Relaxed point defects in Sc5N4Zr (P63/mmc)

Each is one defect in a periodic cell, named by the atoms that it adds and removes. Nearby atoms may have rearranged, and its site needn't be the most stable one. Unless it was free, the lattice is the bulk crystal's, which may come from another functional.

One N vacancy (N55Sc70Zr14, net moment 0.8 μB), relaxed in r2SCAN+rVV10:
139
Lattice="-7.9423 -2.7513 0 6.3538 -5.5026 0 0 0 31.6703" pbc="T T T"
Sc -3.167 -5.519 0.003
Sc 3.158 -5.503 0.003
Sc -1.588 -2.751 0.002
Sc 1.597 -2.734 0.003
N -4.774 -4.573 1.306
N -1.58 -4.596 1.305
N 1.582 -4.599 1.306
N 4.78 -4.584 1.306
N -3.19 -1.836 1.305
N 0.005 -1.822 1.305
Sc -1.652 -6.383 2.605
Sc 1.652 -6.383 2.605
Sc -6.354 -3.742 2.605
Sc -3.188 -3.654 2.556
Sc -0.007 -3.685 2.556
Sc 3.177 -3.668 2.56
Sc -1.571 -0.915 2.556
N -1.583 -8.25 3.913
N -3.169 -5.51 3.916
N 0 -5.51 3.913
N 3.166 -5.505 3.916
N -1.588 -2.751 3.931
N -4.772 -2.748 3.913
N 1.591 -2.741 3.916
Sc 0 -7.337 5.083
Sc -4.754 -4.588 5.129
Sc -1.585 -4.576 5.125
Sc 1.585 -4.574 5.129
Sc 4.757 -4.594 5.129
Sc -3.17 -1.842 5.125
Sc -0.01 -1.836 5.125
Zr -1.584 -6.421 7.913
Zr 1.585 -6.423 7.913
Zr -6.355 -3.664 7.913
Zr -3.176 -3.671 7.913
Zr 0.002 -3.667 7.913
Zr 3.177 -3.668 7.911
Zr -1.591 -0.916 7.913
Sc 0 -7.337 10.735
Sc -4.767 -4.584 10.736
Sc -1.588 -4.586 10.736
Sc 1.588 -4.587 10.736
Sc 4.767 -4.585 10.736
Sc -3.178 -1.834 10.736
Sc 0.001 -1.834 10.736
N -3.177 -5.502 11.904
N 0 -5.502 11.905
N 3.177 -5.502 11.904
N -4.765 -2.752 11.905
N -1.588 -2.751 11.904
N 1.588 -2.752 11.904
N 0 0 11.905
Sc -1.588 -6.42 13.289
Sc 1.588 -6.42 13.289
Sc -6.354 -3.668 13.289
Sc -3.177 -3.668 13.289
Sc 0 -3.669 13.289
Sc 3.177 -3.668 13.289
Sc -1.588 -0.917 13.289
N 0 -7.337 14.527
N -4.765 -4.586 14.527
N -1.588 -4.585 14.527
N 1.589 -4.585 14.527
N 4.765 -4.585 14.527
N -3.177 -1.834 14.527
N 0 -1.834 14.527
Sc -3.177 -5.503 15.834
Sc 0 -5.503 15.834
Sc 3.177 -5.503 15.834
Sc -4.765 -2.751 15.834
Sc -1.588 -2.751 15.834
Sc 1.588 -2.751 15.834
Sc 0 0 15.834
N -1.588 -6.42 17.14
N 1.588 -6.42 17.14
N -6.354 -3.668 17.14
N -3.177 -3.668 17.14
N 0 -3.668 17.14
N 3.177 -3.668 17.14
N -1.588 -0.917 17.14
Sc 0 -7.337 18.379
Sc -4.765 -4.585 18.379
Sc -1.588 -4.586 18.379
Sc 1.588 -4.586 18.379
Sc 4.765 -4.585 18.379
Sc -3.177 -1.834 18.379
Sc 0 -1.834 18.379
N -3.177 -5.503 19.763
N 0 -5.503 19.762
N 3.177 -5.503 19.763
N -4.765 -2.751 19.762
N -1.588 -2.751 19.762
N 1.589 -2.751 19.763
N 0 0 19.762
Sc -1.588 -6.42 20.933
Sc 1.588 -6.42 20.933
Sc -6.354 -3.668 20.933
Sc -3.177 -3.668 20.932
Sc 0 -3.668 20.932
Sc 3.177 -3.668 20.932
Sc -1.589 -0.917 20.932
Zr 0 -7.337 23.753
Zr -4.767 -4.585 23.753
Zr -1.589 -4.585 23.753
Zr 1.589 -4.587 23.753
Zr 4.766 -4.585 23.753
Zr -3.177 -1.834 23.753
Zr 0 -1.835 23.753
Sc -1.588 -6.422 26.567
Sc 1.586 -6.419 26.567
Sc -6.352 -3.666 26.567
Sc -3.179 -3.668 26.561
Sc 0 -3.67 26.561
Sc 3.177 -3.668 26.556
Sc -1.587 -0.916 26.561
N -3.176 -5.501 27.749
N -0.002 -5.502 27.744
N 3.178 -5.504 27.749
N -4.764 -2.75 27.744
N -1.588 -2.751 27.75
N 1.587 -2.751 27.749
N 0 -0.002 27.744
Sc 0 -7.337 29.128
Sc -4.765 -4.594 29.108
Sc -1.594 -4.585 29.104
Sc 1.596 -4.581 29.108
Sc 4.758 -4.581 29.108
Sc -3.174 -1.83 29.104
Sc 0.002 -1.839 29.104
N -1.581 -6.424 30.378
N 1.581 -6.424 30.378
N -6.354 -3.66 30.378
N -3.182 -3.664 30.372
N -0.002 -3.675 30.372
N 3.177 -3.668 30.364
N -1.582 -0.915 30.372
Sc 0 -5.433 31.625
Sc -4.705 -2.786 31.625
Sc -0.061 -0.035 31.625
